Relaxed crystal structures

ThOTe (P4/nmm), relaxed in r2SCANh:
{"group": "P4/nmm", "origin": 2, "cell": {"a": 4.035, "c": 8.975}, "sites": [["Th", "2c", 0.25, 0.25, 0.1463], ["O", "2a", 0.75, 0.25, 0], ["Te", "2c", 0.25, 0.25, 0.6732]]}

InThO (P4/nmm), relaxed in r2SCAN:
{"group": "P4/nmm", "origin": 2, "cell": {"a": 4.059, "c": 7.998}, "sites": [["Th", "2c", 0.25, 0.25, 0.1577], ["O", "2a", 0.75, 0.25, 0], ["In", "2c", 0.25, 0.25, 0.5742]]}
